Relaxed structures from a DFT study of an O vacancy near the interface of amorphous HfO2 on amorphous In3GaZn2O8

They can include metastable forms and reference structures, such as a clean host or a free molecule. Learned potentials proposed many of the starting structures, and made any amorphous part.

A reaction's end (Ga10HHf40In30O159Zn20, charge +1), relaxed in r2SCAN:
260
Lattice="11 0 0 0 11 0 0 0 26.6804" pbc="T T T"
O 4.3 5.737 0.292
In 1.703 9.288 0.307
O 5.059 10.97 0.461
Ga 0.799 4.098 0.73
O 3.469 8.269 0.687
O 10.436 5.375 0.826
In 9.587 1.836 0.966
Zn 5.039 1.85 1.061
O 0.388 7.772 1.099
O 6.95 5.294 1.397
Zn 6.876 7.406 1.401
O 7.373 9.662 1.449
O 8.826 7.346 1.529
In 9.604 9.375 1.814
O 0.506 2.633 1.869
O 0.687 10.21 1.921
O 1.899 5.051 1.98
In 4.819 9.523 1.993
In 3.651 6.483 2.106
In 1.775 0.988 2.2
In 8.839 5.272 2.304
Zn 7.222 0.36 2.406
O 3.52 2.178 2.37
Ga 0.728 6.48 2.41
O 9.216 0.386 2.473
O 6.345 2.216 2.533
Zn 5.922 4.09 2.476
O 9.069 3.2 2.727
O 5.37 7.605 2.721
O 3.113 10.424 2.969
Zn 3 3.79 3.336
O 2.124 7.345 3.28
O 4.571 5.008 3.457
O 10.497 5.869 3.632
O 5.772 10.662 3.58
Zn 4.317 0.932 3.765
In 1.554 9.238 3.797
O 10.27 9.058 3.897
Zn 7.727 2.428 3.967
In 10.919 3.475 3.96
O 0.675 1.323 4.196
O 7.862 5.615 4.21
In 9.96 0.114 4.535
In 5.758 6.571 4.651
In 9.232 7.362 4.703
O 8.004 0.675 4.942
O 1.823 3.835 4.867
O 7.263 8.073 4.897
O 3.522 1.431 5.399
In 6.648 9.921 5.384
O 7.02 3.088 5.664
O 9.746 3.675 5.655
O 3.861 6.882 5.731
Ga 8.046 4.658 5.844
O 1.88 9.166 5.855
In 1.548 1.487 6.162
In 2.595 5.25 6.226
O 6.285 5.481 6.355
O 4.739 9.729 6.395
O 10.755 0.14 6.513
O 9.869 8.012 6.575
Ga 3.413 8.427 6.599
Ga 4.238 0.473 6.793
Zn 5.462 3.585 6.834
In 7.626 1.445 6.949
Zn 0.301 9.242 6.961
O 7.487 10.371 7.257
O 5.558 1.57 7.421
O 8.774 5.378 7.439
O 0.968 5.581 7.435
O 3.775 4.163 7.507
In 10.509 4.038 7.675
O 2.723 0.497 7.823
Ga 9.115 7.117 7.947
O 0.83 2.374 7.957
O 9.045 2.344 8.126
Zn 6.44 6.058 8.15
O 2.974 8.116 8.432
In 10.342 0.63 8.548
O 6.352 4.088 8.798
O 7.521 7.59 8.792
O 0.524 9.777 8.881
Zn 1.345 6.652 8.984
In 7.041 9.707 9.145
O 10.367 7.046 9.312
In 2.628 10.039 9.342
Zn 5.377 1.276 9.388
Zn 2.139 2.097 9.364
In 4.357 4.464 9.524
O 4.861 10.356 9.694
O 7.235 1.154 9.755
In 7.995 3.347 9.789
O 10.02 4.277 9.829
O 5.302 6.432 9.787
O 9.086 10.03 9.78
O 4.016 2.465 9.934
O 2.679 5.624 10.183
Ga 10.528 8.797 10.269
O 10.447 1.223 10.527
In 3.653 7.473 10.489
O 1.33 7.887 10.731
O 2.33 0.497 10.761
Ga 9.778 5.923 10.827
In 6.961 7.061 11.041
O 1.674 2.994 11.201
O 7.986 5.261 11.238
O 6.613 9.108 11.203
In 8.542 0.57 11.252
O 9.143 7.66 11.384
In 10.627 3.061 11.59
Ga 5.09 10.094 11.633
Zn 0.754 0.367 11.811
O 8.513 2.687 11.805
O 3.513 9.053 11.833
In 3.571 1.929 11.949
In 2.103 4.84 12.062
O 10.875 9.656 12.092
O 4.072 4.04 12.216
O 10.918 5.254 12.194
O 5.429 0.887 12.324
O 5.427 6.714 12.614
In 1.422 8.291 12.786
Zn 8.101 4.221 12.934
In 9.178 8.825 13.11
O 8.097 10.747 13.08
O 10.866 1.51 13.17
Ga 5.039 5.082 13.321
O 2.255 6.413 13.525
O 2.689 0.949 13.615
O 5.261 9.839 13.736
O 1.295 3.861 13.948
O 6.476 4.08 13.919
O 10.707 7.516 13.963
Zn 5.869 7.999 13.982
Hf 6.391 0.427 14.184
O 7.75 7.928 14.229
Zn 3.382 10.237 14.255
O 9.355 4.558 14.392
Hf 0.146 5.602 14.361
Zn 9.791 0.735 14.643
Hf 1.263 2.007 14.642
O 2.214 8.7 14.763
O 4.379 5.233 15.126
O 5.236 1.998 15.333
O 8.096 0.517 15.407
Hf 3.1 6.881 15.424
O 0.457 10.917 15.376
Zn 8.495 6.807 15.491
O 10.549 2.424 15.743
O 4.858 7.921 15.684
Hf 5.922 3.937 15.842
O 1.539 5.705 16.026
O 2.605 2.415 16.215
O 7.196 5.485 16.234
O 3.103 10.617 16.239
O 5.88 10.73 16.171
Hf 9.335 3.865 16.35
O 10.04 5.944 16.316
O 7.579 2.831 16.419
Hf 1.302 9.675 16.606
Hf 4.268 1.041 16.843
O 7.538 7.879 17.079
Hf 5.739 8.949 17.147
Hf 7.782 0.902 17.32
O 2.472 7.771 17.345
O 10.751 8.281 17.384
O 10.986 4.105 17.695
Hf 0.624 6.429 17.727
O 9.437 10.63 17.663
Hf 1.846 3.322 17.826
O 5.596 4.355 18.028
Hf 6.898 6.116 18.13
O 5.919 1.327 18.272
O 9.209 2.011 18.345
O 8.411 4.491 18.317
Hf 8.98 8.768 18.35
O 5.266 7.332 18.428
O 1.293 10.656 18.419
H 7.809 3.749 18.494
O 4.434 9.918 18.465
O 7.174 9.992 18.514
O 3.425 2.063 18.565
O 2.157 5.086 18.744
O 0.906 2.071 19.078
Hf 10.47 0.499 19.226
O 8.238 7.054 19.402
Hf 3.51 8.14 19.365
Hf 5.195 2.955 19.5
Hf 10.081 3.599 19.549
O 10.64 5.851 19.519
O 1.447 7.687 19.736
Hf 2.499 0.687 20.003
O 9.956 9.429 20.002
Hf 5.877 10.63 20.025
O 6.898 2.842 20.377
O 4.563 1.099 20.628
O 3.6 6.571 20.636
O 9.88 1.873 20.744
Hf 1.503 5.739 20.666
O 2.72 9.714 20.671
O 8.792 4.487 20.783
O 5.075 9.018 20.881
O 0.675 0.143 20.959
O 0.53 3.93 21.023
O 4.318 3.797 21.091
Hf 9.25 6.371 21.134
Hf 0.69 9.06 21.207
O 7.331 10.745 21.321
O 2.328 1.909 21.634
O 0.065 6.966 21.875
O 8.029 7.676 22.045
Hf 0.353 2.079 22.138
Hf 7.494 3.634 22.101
O 6.369 5.329 22.266
Hf 4.345 5.571 22.298
O 2.216 5.647 22.536
Hf 3.896 9.159 22.595
Hf 8.225 9.598 22.616
Hf 4.146 2.173 22.651
O 1.963 8.562 22.779
O 10.239 9.416 22.768
O 4.191 0.066 23.047
O 8.748 5.36 23.071
O 6.191 2.385 23.153
O 4.822 7.415 23.244
O 8.923 2.638 23.256
O 4.018 4.05 23.595
O 0.629 0.66 23.722
O 0.467 3.244 23.795
Hf 7.202 6.688 23.8
Hf 1.306 6.895 23.849
O 7.265 8.741 24.186
O 8.641 10.975 24.175
O 3.222 1.858 24.52
Hf 9.745 4.18 24.532
Hf 7.524 1.709 24.658
Hf 10.49 10.243 24.712
O 3.756 9.21 24.793
O 6.123 0.225 24.87
O 5.705 5.78 24.931
O 10.876 5.915 24.856
O 2.793 6.309 24.988
Hf 4.109 0.127 25.245
O 0.575 8.5 25.222
Hf 1.18 1.862 25.314
O 7.996 3.559 25.405
O 8.338 6.371 25.451
Hf 3.844 4.296 25.589
Hf 4.452 7.396 25.614
O 10.562 3.09 26.146
Hf 7.249 9.927 26.078
O 10.825 0.545 26.197
O 9.254 9.174 26.179
O 5.272 3.12 26.309
O 2.132 3.527 26.256
Zn 6.726 4.703 26.277
Hf 9.985 7.125 26.343
O 2.365 0.299 26.414
O 6.076 8.249 26.454
O 7.934 0.984 26.568

A reaction's end (Ga10HHf40In30O159Zn20, charge +1), relaxed in r2SCAN:
260
Lattice="11 0 0 0 11 0 0 0 26.6804" pbc="T T T"
O 4.286 5.726 0.288
In 1.708 9.292 0.307
O 5.062 10.971 0.466
Ga 0.806 4.1 0.738
O 3.473 8.269 0.686
O 10.427 5.362 0.802
In 9.599 1.83 0.98
Zn 5.037 1.856 1.067
O 0.41 7.757 1.099
O 6.95 5.299 1.403
Zn 6.883 7.41 1.408
O 8.837 7.347 1.521
O 7.375 9.658 1.452
In 9.604 9.376 1.819
O 0.511 2.635 1.875
O 0.686 10.206 1.918
O 1.9 5.052 1.986
In 4.816 9.523 1.999
In 3.657 6.477 2.105
In 1.772 0.987 2.216
In 8.847 5.27 2.296
Zn 7.221 0.359 2.409
O 3.521 2.176 2.374
Ga 0.742 6.485 2.428
O 9.216 0.383 2.481
O 6.349 2.216 2.534
Zn 5.937 4.091 2.498
O 9.071 3.198 2.726
O 5.371 7.605 2.719
O 3.111 10.423 2.972
Zn 3.004 3.787 3.344
O 2.139 7.347 3.289
O 4.572 5.007 3.461
O 10.499 5.865 3.627
O 5.771 10.661 3.58
Zn 4.318 0.932 3.77
In 1.554 9.237 3.804
O 10.272 9.051 3.896
Zn 7.734 2.422 3.971
In 10.92 3.474 3.966
O 0.67 1.319 4.201
O 7.863 5.609 4.204
In 9.957 0.105 4.545
In 5.754 6.572 4.653
In 9.229 7.355 4.703
O 8.002 0.669 4.946
O 1.823 3.837 4.867
O 7.261 8.071 4.89
O 3.515 1.424 5.401
In 6.645 9.916 5.385
O 7.017 3.081 5.664
O 9.742 3.67 5.654
O 3.86 6.878 5.738
Ga 8.041 4.653 5.841
O 1.875 9.157 5.861
In 1.544 1.476 6.169
In 2.592 5.248 6.232
O 6.281 5.474 6.349
O 4.735 9.723 6.392
O 10.752 0.131 6.519
O 9.861 8.008 6.574
Ga 3.41 8.422 6.605
Ga 4.231 0.464 6.796
Zn 5.456 3.577 6.831
In 7.618 1.439 6.955
Zn 0.296 9.231 6.967
O 7.482 10.364 7.256
O 5.55 1.564 7.417
O 8.767 5.371 7.437
O 0.959 5.579 7.432
O 3.771 4.157 7.506
In 10.504 4.032 7.677
O 2.713 0.484 7.821
Ga 9.102 7.111 7.944
O 0.825 2.368 7.958
O 9.042 2.337 8.125
Zn 6.428 6.046 8.145
O 2.967 8.112 8.435
In 10.336 0.621 8.553
O 6.344 4.075 8.792
O 7.506 7.582 8.783
O 0.517 9.768 8.884
Zn 1.329 6.643 8.987
In 7.03 9.701 9.143
O 10.351 7.04 9.308
In 2.619 10.033 9.348
Zn 5.368 1.274 9.389
Zn 2.123 2.088 9.372
In 4.349 4.448 9.526
O 7.227 1.147 9.743
O 4.848 10.356 9.681
In 7.992 3.346 9.783
O 10.016 4.27 9.825
O 5.291 6.414 9.78
O 9.076 10.023 9.776
O 4.001 2.452 9.934
O 2.668 5.611 10.175
Ga 10.518 8.789 10.27
O 10.444 1.216 10.53
In 3.644 7.456 10.479
O 1.31 7.866 10.729
O 2.315 0.491 10.764
Ga 9.772 5.917 10.825
In 6.953 7.047 11.03
In 8.535 0.572 11.243
O 1.661 2.984 11.202
O 7.979 5.25 11.225
O 6.576 9.082 11.182
O 9.128 7.653 11.382
In 10.617 3.055 11.596
Ga 5.069 10.085 11.62
Zn 0.746 0.366 11.83
O 8.505 2.682 11.795
O 3.491 9.043 11.805
In 3.554 1.919 11.954
In 2.092 4.833 12.057
O 10.867 9.652 12.086
O 4.06 4.03 12.198
O 10.913 5.245 12.184
O 5.403 0.866 12.32
O 5.427 6.69 12.604
In 1.413 8.279 12.783
Zn 8.094 4.215 12.929
O 8.036 10.714 13.031
In 9.17 8.828 13.104
O 10.843 1.503 13.183
Ga 5.03 5.061 13.312
O 2.26 6.402 13.519
O 2.655 0.94 13.614
O 5.225 9.814 13.73
O 1.287 3.851 13.944
O 6.453 4.022 13.884
O 10.704 7.511 13.938
Zn 5.858 7.983 13.961
Hf 6.383 0.379 14.174
O 7.737 7.954 14.234
Zn 3.353 10.232 14.253
O 9.337 4.586 14.373
Hf 0.144 5.594 14.357
Zn 9.799 0.768 14.692
Hf 1.24 2.007 14.662
O 2.205 8.683 14.767
O 4.384 5.202 15.118
O 5.216 1.947 15.326
O 8.106 0.418 15.378
Hf 3.107 6.862 15.42
O 0.468 10.923 15.397
Zn 8.505 6.805 15.459
O 4.873 7.883 15.674
O 10.521 2.437 15.771
Hf 5.926 3.884 15.81
O 1.566 5.668 16.028
O 2.597 2.372 16.227
O 7.233 5.414 16.176
O 3.105 10.587 16.24
O 5.892 10.691 16.188
O 10.084 5.976 16.259
O 7.575 2.761 16.355
Hf 9.264 3.921 16.366
Hf 1.298 9.669 16.622
Hf 4.28 0.985 16.84
O 7.606 7.8 17.085
Hf 5.793 8.848 17.151
Hf 7.779 0.854 17.279
O 2.479 7.744 17.345
O 10.771 8.279 17.396
O 10.985 4.112 17.672
Hf 0.628 6.418 17.703
O 9.46 10.635 17.664
Hf 1.822 3.318 17.81
O 5.619 4.291 18.023
Hf 7.047 5.964 18.126
O 8.532 4.6 18.223
O 5.945 1.289 18.293
O 9.091 1.98 18.438
O 5.302 7.291 18.428
Hf 8.994 8.756 18.363
O 4.466 9.869 18.449
O 1.307 10.666 18.433
O 7.195 9.951 18.5
O 3.451 2.084 18.571
O 2.147 5.064 18.758
O 0.888 2.081 19.073
Hf 10.456 0.514 19.246
Hf 3.558 8.099 19.349
Hf 5.181 2.903 19.438
Hf 9.991 3.66 19.477
O 10.635 5.88 19.514
O 8.248 7.101 19.455
O 1.477 7.689 19.752
Hf 2.491 0.685 20.01
H 7.725 2.241 19.967
O 9.982 9.457 20.005
Hf 5.87 10.579 20.003
O 6.958 2.592 20.454
O 4.559 1.058 20.615
O 3.62 6.516 20.617
O 8.636 4.509 20.711
Hf 1.488 5.749 20.656
O 2.732 9.725 20.675
O 9.847 1.907 20.754
O 5.072 8.981 20.884
O 0.682 0.177 20.975
O 0.433 3.982 21.027
O 4.526 3.761 21.095
Hf 9.249 6.365 21.129
Hf 0.705 9.069 21.199
O 7.342 10.709 21.288
O 2.343 1.982 21.609
O 0.069 6.984 21.876
Hf 0.352 2.135 22.115
O 8.07 7.669 22.087
Hf 7.532 3.685 22.199
O 6.385 5.353 22.331
Hf 4.358 5.585 22.293
O 2.223 5.644 22.52
Hf 4.168 2.164 22.647
Hf 3.896 9.166 22.595
Hf 8.237 9.604 22.617
O 1.97 8.573 22.784
O 10.249 9.431 22.767
O 4.2 0.074 23.049
O 8.766 5.322 23.061
O 6.21 2.404 23.166
O 4.808 7.412 23.241
O 8.931 2.656 23.287
O 4.011 4.051 23.571
O 0.627 0.685 23.713
O 0.47 3.265 23.798
Hf 7.214 6.705 23.827
Hf 1.314 6.898 23.833
O 7.253 8.758 24.185
O 8.647 10.986 24.174
O 3.237 1.869 24.52
Hf 9.765 4.197 24.577
Hf 7.532 1.709 24.685
Hf 10.502 10.254 24.704
O 3.769 9.215 24.793
O 6.129 0.234 24.877
O 5.711 5.79 24.947
O 10.894 5.926 24.855
O 2.801 6.305 24.973
O 0.582 8.506 25.222
Hf 4.115 0.132 25.252
Hf 1.185 1.863 25.308
O 7.99 3.574 25.411
O 8.372 6.365 25.437
Hf 3.838 4.29 25.571
Hf 4.449 7.395 25.621
Hf 7.251 9.923 26.083
O 10.835 0.544 26.198
O 10.566 3.075 26.151
O 9.257 9.178 26.173
O 5.268 3.115 26.3
O 2.13 3.534 26.252
Zn 6.704 4.69 26.294
Hf 10.007 7.138 26.345
O 2.37 0.302 26.407
O 6.086 8.241 26.45
O 7.942 0.984 26.581

A reaction's end (Ga10HHf40In30O159Zn20, charge +1), relaxed in r2SCAN:
260
Lattice="11 0 0 0 11 0 0 0 26.6804" pbc="T T T"
O 4.337 5.745 0.321
In 1.714 9.265 0.274
O 5.076 0.001 0.497
Ga 0.831 4.091 0.739
O 3.47 8.269 0.714
O 10.493 5.398 0.894
In 9.62 1.838 0.958
Zn 5.078 1.87 1.079
O 0.388 7.797 1.124
O 6.997 5.299 1.422
Zn 6.894 7.39 1.415
O 7.399 9.669 1.476
O 8.841 7.348 1.575
In 9.605 9.391 1.796
O 0.574 2.62 1.906
O 0.693 10.223 1.907
In 1.872 0.965 2
O 1.932 5.061 1.974
In 4.858 9.514 1.964
In 3.653 6.508 2.109
Zn 7.218 0.408 2.331
In 8.876 5.267 2.337
O 3.571 2.164 2.41
Ga 0.726 6.466 2.402
O 9.227 0.406 2.478
O 6.426 2.269 2.509
Zn 5.927 4.115 2.461
O 9.137 3.201 2.759
O 5.38 7.612 2.75
O 3.123 10.415 2.93
Zn 3.023 3.803 3.289
O 2.111 7.35 3.284
O 4.596 5.023 3.461
O 5.771 10.706 3.555
O 10.5 5.923 3.658
In 1.532 9.256 3.714
Zn 4.237 0.867 3.83
O 10.257 9.088 3.89
Zn 7.75 2.446 3.974
In 10.986 3.394 3.983
O 7.882 5.62 4.236
O 0.684 1.28 4.255
In 9.941 0.126 4.519
In 5.763 6.581 4.66
In 9.233 7.375 4.676
O 1.852 3.944 4.784
O 7.998 0.689 4.941
O 7.275 8.097 4.869
In 6.63 9.941 5.336
O 3.485 1.349 5.482
O 9.781 3.655 5.64
O 7.042 3.097 5.681
O 3.832 6.911 5.675
O 1.846 9.29 5.769
Ga 8.077 4.654 5.859
In 1.529 1.181 6.228
In 2.603 5.263 6.215
O 4.737 9.71 6.343
O 6.308 5.511 6.362
O 10.66 0.045 6.519
Ga 3.352 8.463 6.536
O 9.892 7.938 6.558
Ga 4.244 0.417 6.894
Zn 5.487 3.59 6.867
In 7.622 1.432 6.961
Zn 0.311 9.174 6.978
O 7.463 10.357 7.213
O 5.557 1.57 7.41
O 3.812 4.228 7.5
O 8.811 5.315 7.453
O 1.004 5.535 7.465
In 10.568 3.981 7.668
O 2.72 0.312 7.897
O 0.844 2.264 7.926
Ga 9.142 7.053 7.945
O 9.072 2.324 8.09
Zn 6.362 6.062 8.169
O 2.852 8.089 8.282
In 10.31 0.577 8.565
O 6.329 4.079 8.8
O 7.533 7.556 8.755
O 0.493 9.756 8.865
Zn 1.461 6.72 8.965
In 7.022 9.676 9.099
O 10.413 7.021 9.291
Zn 5.407 1.306 9.414
Zn 2.129 1.943 9.354
In 2.631 9.811 9.511
In 4.308 4.457 9.55
O 4.959 10.373 9.603
O 7.274 1.196 9.708
O 9.05 10.023 9.74
In 8.01 3.355 9.755
O 10.043 4.24 9.803
O 5.269 6.428 9.813
O 3.982 2.439 9.89
O 2.645 5.643 10.235
Ga 10.51 8.792 10.26
O 10.431 1.192 10.525
O 2.312 0.453 10.747
O 1.344 8.007 10.719
Ga 9.802 5.902 10.785
In 7.004 7.058 10.994
In 3.749 7.219 11.049
In 8.522 0.559 11.249
O 1.653 2.959 11.195
O 8.002 5.255 11.17
O 6.64 9.087 11.176
O 9.164 7.654 11.341
In 10.607 3.026 11.587
O 3.539 9.155 11.629
Ga 5.144 10.126 11.566
Zn 0.758 0.378 11.848
O 8.498 2.685 11.773
In 3.56 1.916 11.932
O 4.051 4.066 12.097
In 2.031 4.791 12.107
O 10.809 9.683 12.088
O 5.434 0.882 12.247
O 10.868 5.236 12.191
O 5.365 6.763 12.529
In 1.345 8.338 12.799
Zn 8.065 4.211 12.899
O 8.066 10.698 13.046
In 9.128 8.794 13.103
O 10.834 1.509 13.168
O 2.54 6.571 13.249
Ga 4.984 5.1 13.254
O 2.628 0.996 13.59
O 5.211 9.847 13.697
O 6.409 4.105 13.79
O 10.703 7.501 13.901
O 1.237 3.924 13.967
Zn 5.852 8.03 13.973
O 7.712 7.722 14.09
Hf 6.37 0.406 14.212
Zn 3.381 10.352 14.334
O 9.201 4.6 14.426
Hf 10.988 5.584 14.388
Zn 9.785 0.732 14.682
Hf 1.206 2.034 14.694
O 2.233 8.766 14.707
O 4.32 5.274 15.005
O 5.207 1.928 15.111
Hf 3.127 6.957 15.348
O 8.09 0.419 15.405
O 0.488 10.957 15.403
Zn 8.315 6.693 15.529
O 10.45 2.439 15.681
O 4.888 7.951 15.674
Hf 5.828 3.888 15.754
O 1.485 5.886 15.873
O 2.505 2.427 16.234
O 5.866 10.748 16.196
O 9.995 5.943 16.288
O 3.122 10.729 16.299
O 7.494 2.787 16.365
Hf 9.251 3.854 16.437
O 6.966 5.447 16.366
Hf 1.365 9.732 16.662
Hf 4.342 1.2 16.842
O 7.629 7.874 17.076
Hf 5.8 8.906 17.195
Hf 7.783 0.903 17.319
O 2.512 7.812 17.316
O 4.786 3.462 17.431
O 10.802 8.296 17.371
O 0.092 4.106 17.636
Hf 0.639 6.426 17.679
O 9.468 10.675 17.67
Hf 1.97 3.317 17.923
O 8.533 4.617 18.247
O 5.94 1.236 18.341
O 9.234 2.068 18.257
Hf 7.09 6.05 18.3
Hf 9.044 8.802 18.335
O 5.313 7.31 18.435
O 4.49 9.839 18.517
O 7.217 9.983 18.517
O 1.288 10.662 18.476
O 3.362 1.889 18.657
O 2.174 5.169 18.729
O 0.892 2.11 19.13
Hf 10.476 0.556 19.237
H 5.947 4.845 19.323
Hf 3.568 8.113 19.347
Hf 5.218 2.942 19.448
Hf 10.008 3.669 19.46
O 10.656 5.882 19.51
O 8.313 7.172 19.479
O 1.472 7.709 19.745
O 10.001 9.464 20.002
Hf 5.896 10.642 20.029
Hf 2.495 0.667 20.071
O 6.872 2.649 20.436
O 4.568 1.082 20.689
O 9.825 1.932 20.717
O 8.716 4.539 20.749
Hf 1.507 5.767 20.654
O 3.613 6.561 20.65
O 2.73 9.703 20.715
O 5.096 9.02 20.929
O 0.643 0.176 21.005
O 0.477 3.983 21.029
O 4.313 3.746 21.093
Hf 9.287 6.378 21.153
Hf 0.703 9.074 21.199
O 7.348 10.709 21.349
O 2.313 1.933 21.685
O 0.094 6.985 21.893
Hf 7.49 3.559 22.044
Hf 0.323 2.136 22.088
O 8.031 7.649 22.089
O 6.389 5.267 22.343
Hf 4.368 5.528 22.251
O 2.236 5.641 22.544
Hf 4.152 2.163 22.641
Hf 3.902 9.148 22.594
Hf 8.207 9.569 22.651
O 1.961 8.571 22.817
O 10.221 9.414 22.792
O 4.195 0.053 23.088
O 8.812 5.369 23.09
O 6.193 2.379 23.218
O 8.911 2.629 23.275
O 4.794 7.384 23.279
O 4.026 4.049 23.611
O 0.61 0.678 23.723
O 0.449 3.255 23.807
Hf 7.235 6.637 23.808
Hf 1.335 6.883 23.839
O 7.255 8.697 24.242
O 8.621 10.949 24.233
O 3.214 1.844 24.541
Hf 9.736 4.201 24.537
Hf 7.527 1.718 24.675
Hf 10.501 10.258 24.696
O 3.746 9.215 24.844
O 6.128 0.217 24.906
O 10.906 5.921 24.894
O 5.737 5.79 24.979
O 2.796 6.308 25.043
O 0.579 8.512 25.24
Hf 4.124 0.133 25.256
Hf 1.178 1.895 25.275
O 8.038 3.536 25.471
O 8.37 6.325 25.491
Hf 3.864 4.313 25.594
Hf 4.473 7.392 25.601
Hf 7.266 9.916 26.083
O 10.847 0.57 26.202
O 10.595 3.124 26.189
O 9.274 9.17 26.212
O 5.293 3.14 26.338
O 2.168 3.517 26.278
Zn 6.756 4.703 26.296
Hf 10.01 7.126 26.355
O 2.388 0.324 26.505
O 6.048 8.285 26.538
O 7.936 0.979 26.619
